Relaxed structures: I-42d CuGaSe2(101) on R-3 Ba2BiSbO6(10-14)

3 cells of CuGaSe2(101) on 2 of Ba2BiSbO6(10-14), with [13-1] along [3-2-1-1]; the film is strained by +1.8% and −2.0% in the plane and −0.1% along its normal. The learned potential PET-MAD placed the film on the substrate, for up to three pairs of terminations. DFT then relaxed up to 6 Å on each side of the interface, with the rest of the substrate held and the rest of the film rigid, and the same atoms of each slab alone.

The interface (24 Ba, 12 Bi, 30 Cu, 30 Ga, 72 O, 12 Sb and 60 Se atoms), relaxed in r2SCAN+rVV10:
240
Lattice="6.0659 8.5422 0 -6.0659 8.5422 0 0 0 56" pbc="T T F"
O -0.67 4.119 6.746
O -0.67 12.661 6.746
O -4.371 8.339 6.79
O 1.695 8.339 6.79
Bi -2.518 4.129 7.589
Bi -2.518 12.672 7.589
Ba 0.396 2.036 7.829
Ba 0.324 6.268 7.831
Ba 0.396 10.578 7.829
Ba 0.323 14.81 7.831
O -2.634 6.407 8.012
O 3.432 6.407 8.012
Sb -2.91 8.389 8.005
Sb 3.156 8.389 8.005
O -2.873 10.387 8.02
O 3.193 10.387 8.02
O -1.05 8.485 8.622
O 5.016 8.485 8.622
O -1.553 4.008 9.507
O 1.39 4.275 9.514
O -1.553 12.55 9.507
O 1.39 12.817 9.514
O -3.967 8.314 9.641
O 2.099 8.314 9.641
O 0.227 2.156 10.88
Sb -0.019 4.146 10.857
Ba -3.019 6.1 10.861
O -0.244 6.135 10.899
Ba 3.047 6.1 10.861
Bi 0.089 8.407 10.889
Ba -3.025 10.616 10.86
Ba 3.041 10.616 10.86
O 0.227 10.699 10.88
Sb -0.019 12.688 10.857
O -0.244 14.678 10.899
Bi 0.089 16.949 10.889
O -1.538 3.924 12.142
O -1.538 12.466 12.142
O -4.283 8.226 12.345
O 1.783 8.226 12.345
O 1.25 4.332 12.428
O 1.25 12.874 12.428
O -1.495 8.635 12.63
O 4.571 8.635 12.63
Ba 0 2.033 13.88
Ba 0 6.291 13.899
O -2.745 6.456 13.91
O 3.321 6.456 13.91
Sb -3.033 8.433 13.889
Sb 3.033 8.433 13.889
O -3.321 10.41 13.869
O 2.745 10.41 13.869
Ba 0 10.575 13.88
Bi -3.033 12.704 13.889
Bi 3.033 12.704 13.889
Ba 0 14.833 13.899
O -4.571 8.231 15.149
O 1.495 8.231 15.149
O -1.25 3.991 15.352
O -1.783 8.64 15.434
O 4.283 8.64 15.434
O -1.25 12.534 15.352
O 1.538 4.4 15.637
O 1.538 12.942 15.637
O 0.288 2.221 16.917
Sb 0 4.198 16.896
O -0.288 6.175 16.876
Ba -3.033 6.34 16.887
Ba 3.033 6.34 16.887
Bi 0 8.469 16.896
Ba -3.033 10.598 16.906
Ba 3.033 10.598 16.906
O 0.288 10.763 16.917
Sb 0 12.741 16.896
O -0.288 14.717 16.876
Bi 0 17.012 16.896
O -1.538 3.996 18.156
O -1.538 12.539 18.156
O 1.25 4.405 18.442
O -4.283 8.299 18.359
O 1.783 8.299 18.359
O 1.25 12.947 18.442
O -1.495 8.708 18.644
O 4.571 8.708 18.644
O 3.422 6.519 19.838
O -3.305 10.501 19.82
Bi -3 12.761 19.826
Ba -0.044 2.174 19.924
Sb -3.054 8.533 19.925
Sb 3.08 8.482 19.876
O 2.846 10.478 19.892
Bi 2.971 12.753 19.918
Ba 0.066 14.953 19.931
Ba -0.017 6.488 19.99
O -2.883 6.562 20.026
Ba -0.013 10.594 19.99
O 1.728 8.261 21.249
O -4.588 8.562 21.22
O 4.581 8.706 21.346
O -1.721 8.751 21.444
O 1.32 4.527 21.499
O -1.567 12.481 21.535
O 1.284 12.751 21.483
O -1.59 4.191 21.742
Ba 3.175 6.316 22.57
O 0.216 10.473 22.645
O -0.073 14.975 22.607
O -0.386 6.401 22.742
Ba 2.97 10.448 22.739
Ba -3.382 10.785 22.749
Ba -3.292 6.111 22.9
O 0.115 2.567 23.045
Sb 0.002 4.489 22.953
Sb -0.003 12.459 23.024
Bi -0.052 16.998 22.955
Bi -0.695 8.58 23.371
O 3.876 8.384 24.127
O 1.928 12.254 24.112
O -3.029 8.381 24.171
O 1.614 4.894 24.264
Se -1.495 4.642 25.45
Se 4.223 7.29 25.534
Se -1.617 10.672 25.488
Ga 2.022 5.807 25.824
Ga -3.318 9.017 25.89
Ga 2.355 12.281 25.876
Se 0.682 1.77 26.283
Se 0.599 7.669 26.374
Se 0.559 13.64 26.652
Ga -1.145 6.252 27.198
Ga 4.87 9.108 27.173
Ga -1.134 12.099 27.293
Se 2.94 10.541 27.585
Se 2.883 4.746 27.819
Se -3.012 7.623 27.822
Cu 1.104 3.145 28.224
Cu 1.191 9.055 28.282
Cu 1.179 14.86 28.57
Se -0.606 4.748 29.013
Se -0.615 10.501 29.025
Se 5.344 7.657 29.054
Cu 3.588 11.843 29.533
Cu 3.508 6.204 29.633
Cu -2.456 9.096 29.64
Se 1.73 7.697 30.201
Se -4.307 10.495 30.216
Se 1.805 13.327 30.261
Ga -0.079 0.539 30.869
Ga -0.079 6.233 30.869
Ga -0.079 11.928 30.869
Se -1.913 7.676 31.494
Se 4.153 10.524 31.494
Se -1.913 13.371 31.494
Ga 2.322 3.384 32.119
Ga -3.744 6.231 32.119
Ga 2.322 9.079 32.119
Se 0.491 4.823 32.761
Se 0.491 10.517 32.761
Se 0.491 16.212 32.761
Cu -1.324 3.374 33.359
Cu -1.324 9.069 33.359
Cu -1.324 14.764 33.359
Se -3.144 4.806 33.986
Se 2.922 7.653 33.986
Se -3.144 10.501 33.986
Cu 1.102 6.224 34.615
Cu -4.964 9.071 34.615
Cu 1.102 11.919 34.615
Se -0.721 1.972 35.212
Se -0.721 7.667 35.212
Se -0.721 13.361 35.212
Ga -2.557 6.233 35.854
Ga 3.509 9.081 35.854
Ga -2.557 11.928 35.854
Se 1.674 4.829 36.479
Se -4.391 7.676 36.479
Se 1.674 10.524 36.479
Ga -0.157 3.384 37.104
Ga -0.157 9.079 37.104
Ga -0.157 14.773 37.104
Se -1.988 4.823 37.746
Se 4.078 7.67 37.746
Se -1.988 10.517 37.746
Cu 2.264 6.222 38.344
Cu -3.802 9.069 38.344
Cu 2.264 11.916 38.344
Se 0.444 1.959 38.971
Se 0.444 7.654 38.971
Se 0.444 13.348 38.971
Cu -1.376 6.224 39.6
Cu 4.689 9.071 39.6
Cu -1.376 11.919 39.6
Se 2.867 4.819 40.197
Se -3.199 7.666 40.197
Se 2.867 10.514 40.197
Ga 1.03 3.386 40.839
Ga 1.03 9.081 40.839
Ga 1.03 14.776 40.839
Se -0.804 4.829 41.464
Se 5.262 7.676 41.464
Se -0.804 10.524 41.464
Ga 3.431 6.231 42.089
Ga -2.635 9.079 42.089
Ga 3.431 11.926 42.089
Se 1.6 7.67 42.731
Se -4.466 10.517 42.731
Se 1.6 13.365 42.731
Cu -0.215 0.527 43.329
Cu -0.215 6.222 43.329
Cu -0.215 11.916 43.329
Se -2.035 7.653 43.955
Se 4.031 10.501 43.955
Se -2.035 13.348 43.955
Cu 2.214 3.374 44.589
Cu -3.852 6.221 44.589
Cu 2.214 9.069 44.589
Se 0.395 4.821 45.176
Se 0.395 10.516 45.176
Se 0.395 16.211 45.176
Ga -1.431 3.389 45.817
Ga -1.431 9.083 45.817
Ga -1.431 14.778 45.817
Se -3.316 4.789 46.43
Se 2.75 7.636 46.43
Se -3.316 10.484 46.43
Ga 0.95 6.144 47.157
Ga -5.116 8.992 47.157
Ga 0.95 11.839 47.157
Se -0.992 1.861 47.652
Se -0.991 7.556 47.652
Se -0.992 13.251 47.652
Cu -3.226 6.558 47.961
Cu 2.84 9.405 47.961
Cu -3.226 12.253 47.961
Cu 0.313 3.467 48.554
Cu 0.313 9.162 48.554
Cu 0.313 14.857 48.554
Se 1.568 5.189 49.245
Se -4.497 8.036 49.245
Se 1.568 10.883 49.245

The strained slab of I-42d CuGaSe2(101) alone (30 Cu, 30 Ga and 60 Se atoms), relaxed in r2SCAN+rVV10:
120
Lattice="6.0659 8.5422 0 -6.0659 8.5422 0 0 0 38.4" pbc="T T F"
Se -1.742 4.796 7.225
Se 4.321 7.643 7.227
Se -1.741 10.491 7.223
Se 0.568 2.048 8.271
Se 0.566 7.745 8.27
Se 0.567 13.438 8.271
Ga 2.624 6.624 8.419
Ga -3.438 9.473 8.418
Ga 2.626 12.319 8.418
Ga -1.145 6.237 9.008
Ga 4.921 9.085 9.009
Ga -1.145 11.932 9.008
Se 2.983 4.723 9.765
Se -3.082 7.571 9.764
Se 2.983 10.418 9.764
Cu 1.092 3.293 10.247
Cu 1.092 8.989 10.247
Cu 1.093 14.683 10.247
Se -0.642 4.826 10.93
Se 5.424 7.673 10.929
Se -0.642 10.521 10.93
Cu 3.587 6.237 11.518
Cu -2.479 9.084 11.518
Cu 3.587 11.931 11.518
Se 1.759 7.674 12.152
Se -4.307 10.521 12.153
Se 1.759 13.369 12.152
Ga -0.081 0.554 12.795
Ga -0.081 6.248 12.795
Ga -0.081 11.943 12.795
Se -1.916 7.691 13.42
Se 4.15 10.539 13.42
Se -1.916 13.386 13.42
Ga 2.319 3.399 14.045
Ga -3.747 6.246 14.045
Ga 2.319 9.094 14.045
Se 0.488 4.838 14.687
Se 0.488 10.532 14.687
Se 0.488 16.227 14.687
Cu -1.326 3.389 15.285
Cu -1.326 9.084 15.285
Cu -1.326 14.779 15.285
Se -3.147 4.821 15.912
Se 2.919 7.668 15.912
Se -3.146 10.516 15.912
Cu 1.099 6.239 16.541
Cu -4.966 9.086 16.541
Cu 1.099 11.934 16.541
Se -0.723 1.987 17.138
Se -0.723 7.681 17.138
Se -0.723 13.376 17.138
Ga -2.56 6.248 17.78
Ga 3.506 9.096 17.78
Ga -2.56 11.943 17.78
Se 1.672 4.844 18.405
Se -4.394 7.691 18.405
Se 1.672 10.539 18.405
Ga -0.159 3.399 19.03
Ga -0.16 9.094 19.03
Ga -0.159 14.788 19.03
Se -1.991 4.838 19.672
Se 4.076 7.685 19.672
Se -1.991 10.532 19.672
Cu 2.261 6.237 20.27
Cu -3.805 9.084 20.27
Cu 2.261 11.931 20.27
Se 0.441 1.974 20.897
Se 0.441 7.668 20.897
Se 0.441 13.363 20.897
Cu -1.379 6.239 21.526
Cu 4.687 9.086 21.526
Cu -1.379 11.934 21.526
Se 2.864 4.834 22.123
Se -3.202 7.681 22.123
Se 2.864 10.529 22.123
Ga 1.028 3.401 22.765
Ga 1.028 9.096 22.765
Ga 1.028 14.791 22.765
Se -0.807 4.844 23.39
Se 5.259 7.691 23.39
Se -0.807 10.539 23.39
Ga 3.428 6.246 24.015
Ga -2.638 9.094 24.015
Ga 3.428 11.941 24.015
Se 1.597 7.685 24.657
Se -4.469 10.532 24.657
Se 1.597 13.38 24.657
Cu -0.217 0.542 25.255
Cu -0.217 6.237 25.255
Cu -0.217 11.931 25.255
Se -2.038 7.668 25.881
Se 4.028 10.516 25.881
Se -2.038 13.363 25.881
Cu 2.212 3.389 26.515
Cu -3.854 6.236 26.515
Cu 2.212 9.084 26.515
Se 0.392 4.836 27.102
Se 0.392 10.531 27.102
Se 0.392 16.226 27.102
Ga -1.434 3.404 27.743
Ga -1.434 9.098 27.743
Ga -1.434 14.793 27.743
Se -3.318 4.804 28.356
Se 2.748 7.651 28.356
Se -3.318 10.499 28.356
Ga 0.947 6.159 29.083
Ga -5.119 9.007 29.083
Ga 0.947 11.854 29.083
Se -0.994 1.876 29.578
Se -0.994 7.571 29.578
Se -0.994 13.266 29.578
Cu -3.229 6.573 29.887
Cu 2.837 9.421 29.887
Cu -3.229 12.268 29.887
Cu 0.31 3.482 30.48
Cu 0.31 9.177 30.48
Cu 0.31 14.872 30.48
Se 1.566 5.204 31.172
Se -4.5 8.051 31.172
Se 1.566 10.898 31.172

The interface (24 Ba, 12 Bi, 30 Cu, 30 Ga, 72 O, 12 Sb and 60 Se atoms), relaxed in r2SCAN+rVV10:
240
Lattice="6.0659 8.5422 0 -6.0659 8.5422 0 0 0 56" pbc="T T F"
O 0.736 4.128 6.7
O -1.693 8.415 6.723
O 4.372 8.415 6.723
O 0.736 12.67 6.7
Bi 2.575 4.116 7.567
Bi 2.575 12.658 7.567
Ba -0.309 1.985 7.691
Ba -0.364 6.211 7.729
Ba -0.309 10.528 7.691
Ba -0.364 14.753 7.729
O -3.366 10.375 7.944
O 2.7 10.375 7.944
O -3.215 6.398 7.972
O 2.851 6.399 7.972
Sb -3.14 8.392 7.95
Sb 2.926 8.392 7.95
O -5.016 8.336 8.523
O 1.05 8.336 8.523
O -1.263 3.992 9.243
O -1.263 12.534 9.243
O 1.66 4.204 9.547
O 1.66 12.746 9.547
O -2.112 8.436 9.609
O 3.954 8.436 9.609
Sb -0.008 4.117 10.729
O -0.201 6.109 10.738
Sb -0.008 12.659 10.729
O -0.201 14.651 10.738
O 0.227 2.135 10.81
Ba -3.036 6.146 10.793
Ba 3.03 6.146 10.793
Bi -0.045 8.407 10.769
Ba -3.068 10.631 10.787
Ba 2.998 10.631 10.787
O 0.227 10.677 10.81
Bi -0.045 16.949 10.769
O -1.538 3.924 12.016
O -1.538 12.466 12.016
O -4.283 8.226 12.219
O 1.783 8.226 12.219
O 1.25 4.332 12.302
O 1.25 12.874 12.302
O -1.495 8.635 12.504
O 4.571 8.635 12.504
O -3.321 10.41 13.743
O 2.745 10.41 13.743
Ba 0 2.033 13.754
Ba 0 6.291 13.773
O -2.745 6.456 13.784
O 3.321 6.456 13.784
Sb -3.033 8.433 13.764
Sb 3.033 8.433 13.764
Ba 0 10.575 13.754
Bi -3.033 12.704 13.764
Bi 3.033 12.704 13.764
Ba 0 14.833 13.773
O -4.571 8.231 15.023
O 1.495 8.231 15.023
O -1.25 3.991 15.226
O -1.25 12.534 15.226
O -1.783 8.64 15.309
O 4.283 8.64 15.309
O 1.538 4.4 15.511
O 1.538 12.942 15.511
O 0.288 2.221 16.791
Sb 0 4.198 16.771
O -0.288 6.175 16.75
Ba -3.033 6.34 16.761
Ba 3.033 6.34 16.761
Bi 0 8.469 16.771
Ba -3.033 10.598 16.78
Ba 3.033 10.598 16.78
O 0.288 10.763 16.791
Sb 0 12.741 16.771
O -0.288 14.717 16.75
Bi 0 17.012 16.771
O -1.538 3.996 18.03
O -1.538 12.539 18.03
O -4.283 8.299 18.233
O 1.783 8.299 18.233
O 1.25 4.405 18.316
O 1.25 12.947 18.316
O -1.495 8.708 18.518
O 4.571 8.708 18.518
Ba 0.101 2.022 19.7
Bi -2.986 4.224 19.719
O -2.801 6.485 19.718
O 2.824 10.495 19.701
Ba 0.042 10.59 19.713
Ba -0.003 14.999 19.701
Ba 0.061 6.482 19.756
Sb -2.992 8.471 19.812
Sb 3.05 8.531 19.81
O -3.21 10.454 19.824
Bi -2.927 12.761 19.814
O 3.159 6.548 19.857
O -1.013 4.168 20.825
O -0.852 12.791 20.751
O -4.59 8.314 21.044
O 1.473 8.536 21.195
O 4.306 8.633 21.319
O -1.767 8.498 21.366
O 1.867 4.276 21.74
O 1.707 12.74 22.133
Sb 0.058 4.224 22.449
O 0.169 6.19 22.433
O -0.273 10.754 22.426
O 0.303 2.257 22.463
Sb -0.191 12.772 22.612
O -0.169 14.769 22.567
Ba -2.752 6.247 22.818
Bi -5.872 8.366 22.809
Ba 3.364 10.723 22.824
Ba 3.005 6.491 22.853
Bi 0.172 8.728 22.947
Ba -3.047 10.556 22.894
O -1.991 12.837 23.26
O -1.373 4.178 23.67
O -4.103 7.988 24.1
O 1.774 9.43 24.36
Se -0.194 12.023 25.36
Se -0.387 6.499 25.539
Se 5.439 9.217 25.569
Ga -4.544 8.198 25.898
Ga 1.555 10.449 25.902
Se 3.417 6.452 26.414
Se 3.266 12.112 26.427
Se -2.63 9.523 26.496
Ga 1.307 5.463 26.759
Ga -0.751 13.593 27.106
Ga -1.042 2.263 27.266
Ga -0.948 7.997 27.289
Se 1.068 15.083 27.683
Se 0.992 3.461 27.92
Se 0.991 9.276 27.924
Cu -3.301 4.965 28.315
Cu 2.818 7.785 28.342
Cu -3.106 10.704 28.502
Se -1.363 12.225 29.035
Se -1.508 6.454 29.07
Se 4.6 9.282 29.1
Cu 0.383 5.058 29.601
Cu 0.406 16.383 29.603
Cu 0.421 10.769 29.701
Se 2.215 6.472 30.276
Se -3.858 9.318 30.281
Se 2.238 12.206 30.27
Ga -2.004 7.908 30.917
Ga 4.062 10.755 30.917
Ga -2.004 13.603 30.917
Se -0.17 3.656 31.542
Se -0.17 9.351 31.542
Se -0.17 15.046 31.542
Ga 1.661 7.906 32.167
Ga -4.404 10.753 32.167
Ga 1.661 13.601 32.167
Se -2.574 6.497 32.809
Se 3.492 9.345 32.809
Se -2.574 12.192 32.809
Cu -0.759 5.049 33.407
Cu 5.307 7.896 33.407
Cu -0.759 10.743 33.407
Se 1.061 6.481 34.033
Se -5.005 9.328 34.033
Se 1.061 12.175 34.033
Cu 2.881 5.051 34.663
Cu -3.185 7.898 34.663
Cu 2.881 10.746 34.663
Se -1.362 3.646 35.26
Se -1.362 9.341 35.26
Se -1.362 15.036 35.26
Ga 0.474 2.213 35.902
Ga 0.474 7.908 35.902
Ga 0.474 13.603 35.902
Se 2.309 3.656 36.527
Se -3.757 6.503 36.527
Se 2.309 9.351 36.527
Ga -1.926 5.058 37.152
Ga 4.14 7.906 37.152
Ga -1.926 10.753 37.152
Se -0.095 0.802 37.794
Se -0.095 6.497 37.794
Se -0.095 12.192 37.794
Cu 1.719 5.049 38.392
Cu -4.347 7.896 38.392
Cu 1.719 10.743 38.392
Se -2.526 3.633 39.018
Se 3.54 6.481 39.018
Se -2.526 9.328 39.018
Cu -0.706 2.204 39.648
Cu -0.706 7.898 39.648
Cu -0.706 13.593 39.648
Se 1.117 3.646 40.245
Se 1.117 9.341 40.245
Se 1.117 15.036 40.245
Ga -3.113 5.06 40.887
Ga 2.953 7.908 40.887
Ga -3.113 10.755 40.887
Se -1.279 6.503 41.512
Se 4.787 9.351 41.512
Se -1.279 12.198 41.512
Ga 0.553 5.058 42.136
Ga -5.513 7.906 42.136
Ga 0.553 10.753 42.136
Se 2.384 6.497 42.779
Se -3.682 9.345 42.779
Se 2.384 12.192 42.779
Cu -1.868 7.896 43.377
Cu 4.198 10.743 43.377
Cu -1.868 13.591 43.377
Se -0.048 3.633 44.003
Se -0.048 9.328 44.003
Se -0.048 15.023 44.003
Cu 1.769 7.896 44.637
Cu -4.297 10.743 44.637
Cu 1.769 13.591 44.637
Se -2.478 6.496 45.224
Se 3.588 9.343 45.224
Se -2.478 12.191 45.224
Ga -0.652 5.063 45.864
Ga 5.414 7.91 45.864
Ga -0.652 10.758 45.864
Se 1.233 6.463 46.478
Se -4.833 9.311 46.478
Se 1.233 12.158 46.478
Ga 3.034 4.971 47.205
Ga -3.033 7.819 47.205
Ga 3.034 10.666 47.205
Se -1.091 3.535 47.7
Se -1.091 9.23 47.7
Se -1.091 14.925 47.7
Cu 1.143 2.538 48.009
Cu 1.143 8.233 48.009
Cu 1.143 13.927 48.009
Cu -2.396 5.142 48.602
Cu 3.67 7.989 48.602
Cu -2.396 10.837 48.602
Se 2.415 4.016 49.293
Se -3.651 6.863 49.293
Se 2.415 9.71 49.293

The interface (24 Ba, 12 Bi, 30 Cu, 30 Ga, 72 O, 12 Sb and 60 Se atoms), relaxed in r2SCAN+rVV10:
240
Lattice="6.0659 8.5422 0 -6.0659 8.5422 0 0 0 56" pbc="T T F"
O 0.736 4.128 6.747
O 0.736 12.67 6.747
O -1.693 8.415 6.771
O 4.372 8.415 6.771
Bi 2.575 4.116 7.614
Bi 2.575 12.658 7.614
Ba -0.309 1.985 7.739
Ba -0.309 10.528 7.739
Ba -0.364 6.211 7.777
Ba -0.364 14.753 7.777
O -3.215 6.398 8.02
O 2.851 6.399 8.02
Sb -3.14 8.392 7.997
Sb 2.926 8.392 7.997
O -3.366 10.375 7.991
O 2.7 10.375 7.991
O -5.016 8.336 8.57
O 1.05 8.336 8.57
O -1.263 3.992 9.29
O -1.263 12.534 9.29
O 1.66 4.204 9.594
O 1.66 12.746 9.594
O -2.112 8.436 9.656
O 3.954 8.436 9.656
Sb -0.008 4.117 10.777
Ba -3.036 6.146 10.841
O -0.201 6.109 10.785
Ba 3.03 6.146 10.841
Bi -0.045 8.407 10.816
Ba -3.068 10.631 10.834
Ba 2.998 10.631 10.834
Sb -0.008 12.659 10.777
O -0.201 14.651 10.785
Bi -0.045 16.949 10.816
O 0.227 2.135 10.858
O 0.227 10.677 10.858
O -1.538 3.924 12.064
O -1.538 12.466 12.064
O 1.25 4.332 12.349
O -4.283 8.226 12.266
O 1.783 8.226 12.266
O 1.25 12.874 12.349
O -1.495 8.635 12.551
O 4.571 8.635 12.551
Ba 0 2.033 13.802
Ba 0 6.291 13.82
O -2.745 6.456 13.831
O 3.321 6.456 13.831
Sb -3.033 8.433 13.811
Sb 3.033 8.433 13.811
O -3.321 10.41 13.791
O 2.745 10.41 13.791
Ba 0 10.575 13.802
Bi -3.033 12.704 13.811
Bi 3.033 12.704 13.811
Ba 0 14.833 13.82
O -4.571 8.231 15.071
O 1.495 8.231 15.071
O -1.25 3.991 15.273
O -1.25 12.534 15.273
O -1.783 8.64 15.356
O 4.283 8.64 15.356
O 1.538 4.4 15.558
O 1.538 12.942 15.558
O 0.288 2.221 16.838
Sb 0 4.198 16.818
O -0.288 6.175 16.798
Ba -3.033 6.34 16.809
Ba 3.033 6.34 16.809
Bi 0 8.469 16.818
Ba -3.033 10.598 16.827
Ba 3.033 10.598 16.827
O 0.288 10.763 16.838
Sb 0 12.741 16.818
O -0.288 14.717 16.798
Bi 0 17.012 16.818
O -1.538 3.996 18.078
O -1.538 12.539 18.078
O -4.283 8.299 18.28
O 1.783 8.299 18.28
O 1.25 4.405 18.363
O 1.25 12.947 18.363
O -1.495 8.708 18.565
O 4.571 8.708 18.565
O -3.263 10.499 19.748
Ba 0.013 2.047 19.831
Bi -2.98 4.225 19.814
Ba 0.002 6.449 19.828
O 3.237 6.503 19.809
Sb -3.023 8.526 19.846
Sb 3.057 8.496 19.846
Ba 0.055 10.519 19.789
O 2.831 10.483 19.82
Bi -3.01 12.743 19.774
Ba 0.013 15.028 19.758
O -2.858 6.535 19.868
O -0.996 12.695 20.96
O -1.022 4.23 21.056
O 1.451 8.375 21.083
O -4.649 8.476 21.092
O 4.33 8.581 21.333
O -1.768 8.651 21.351
O 1.971 12.818 21.914
O 1.805 4.183 21.96
Sb 0.125 12.76 22.534
O 0.184 14.727 22.474
O 0.342 10.8 22.582
O -0.023 2.227 22.677
O 0.107 6.22 22.681
Ba 3.348 6.285 22.734
Sb -0.014 4.228 22.757
Ba -2.865 6.496 22.784
Ba -2.791 10.64 22.886
Ba 3.238 10.639 22.87
Bi 0.444 8.428 23.04
Bi -5.786 8.539 22.973
O -1.684 4.378 23.818
O -1.319 12.753 23.807
O 2.377 8.321 23.925
O -3.915 8.629 23.99
Se 0.885 4.001 25.405
Cu 3.613 8.143 25.379
Cu -1.191 5.272 25.544
Se -0.085 9.922 25.625
Cu -1.033 11.98 25.561
Se -0.343 15.693 25.701
Cu -4.351 8.528 25.926
Cu 1.811 5.768 26.573
Se -2.303 6.991 26.723
Cu 1.498 11.26 26.696
Se 3.647 10.216 26.754
Se -2.307 13.038 27.148
Ga -0.381 2.96 27.301
Ga -0.625 8.624 27.503
Ga -0.516 14.517 27.707
Se -4.671 9.903 27.915
Se 1.314 7.313 28.171
Se 1.31 13.008 28.198
Ga 3.209 8.743 28.682
Ga -2.801 5.751 28.762
Ga -2.945 11.401 28.777
Se -0.963 4.284 29.328
Se -1.075 10.029 29.419
Se 4.99 7.369 29.547
Cu -5.215 8.741 29.931
Cu 0.777 5.802 29.974
Cu 0.77 11.482 29.971
Se 2.598 4.372 30.608
Se -3.468 7.219 30.608
Se 2.598 10.067 30.608
Cu -1.648 2.954 31.237
Cu -1.648 8.649 31.237
Cu -1.648 14.344 31.237
Se 0.174 1.511 31.834
Se 0.174 7.206 31.834
Se 0.174 12.901 31.834
Ga 2.011 2.945 32.476
Ga -4.055 5.792 32.476
Ga 2.011 8.639 32.476
Se -2.221 4.349 33.101
Se 3.845 7.196 33.101
Se -2.221 10.044 33.101
Ga -0.39 5.794 33.726
Ga 5.676 8.642 33.726
Ga -0.389 11.489 33.726
Se 1.441 4.355 34.368
Se -4.624 7.203 34.368
Se 1.442 10.05 34.368
Cu 3.256 5.804 34.966
Cu -2.81 8.651 34.966
Cu 3.256 11.499 34.966
Se -0.99 1.524 35.593
Se -0.99 7.219 35.593
Se -0.99 12.914 35.593
Cu 0.83 2.954 36.222
Cu 0.83 8.649 36.222
Cu 0.83 14.344 36.222
Se 2.653 7.206 36.819
Se -3.413 10.054 36.819
Se 2.653 12.901 36.819
Ga -1.577 5.792 37.461
Ga 4.489 8.639 37.461
Ga -1.576 11.487 37.461
Se 0.258 4.349 38.086
Se 0.258 10.044 38.086
Se 0.258 15.739 38.086
Ga 2.089 5.794 38.711
Ga -3.977 8.642 38.711
Ga 2.089 11.489 38.711
Se -2.146 7.203 39.353
Se 3.92 10.05 39.353
Se -2.146 12.898 39.353
Cu -0.332 2.956 39.951
Cu -0.332 8.651 39.951
Cu -0.332 14.346 39.951
Se 1.489 7.219 40.578
Se -4.577 10.067 40.578
Se 1.489 12.914 40.578
Cu -2.757 5.801 41.207
Cu 3.309 8.649 41.207
Cu -2.757 11.496 41.207
Se -0.934 4.359 41.804
Se -0.934 10.054 41.804
Se -0.934 15.749 41.804
Ga 0.902 5.792 42.446
Ga -5.164 8.639 42.446
Ga 0.902 11.487 42.446
Se 2.736 4.349 43.071
Se -3.33 7.197 43.071
Se 2.736 10.044 43.071
Ga -1.498 2.947 43.696
Ga -1.498 8.642 43.696
Ga -1.498 14.336 43.696
Se 0.336 1.513 44.332
Se 0.336 7.208 44.332
Se 0.336 12.903 44.332
Cu -3.897 5.784 44.965
Cu 2.169 8.632 44.965
Cu -3.897 11.479 44.965
Se -2.054 4.363 45.562
Se 4.012 7.21 45.562
Se -2.054 10.057 45.562
Cu -0.323 5.915 46.254
Cu 5.743 8.763 46.254
Cu -0.323 11.61 46.254
Se 1.565 4.463 46.72
Se -4.501 7.31 46.72
Se 1.565 10.158 46.72
Ga 3.5 5.789 47.481
Ga -2.566 8.636 47.481
Ga 3.5 11.484 47.481
Ga 1.202 2.563 48.078
Ga 1.203 8.258 48.078
Ga 1.202 13.953 48.078
Se -0.856 1.443 48.245
Se -0.856 7.138 48.245
Se -0.856 12.833 48.245
Se 2.912 7.245 49.262
Se -3.154 10.093 49.262
Se 2.912 12.94 49.262
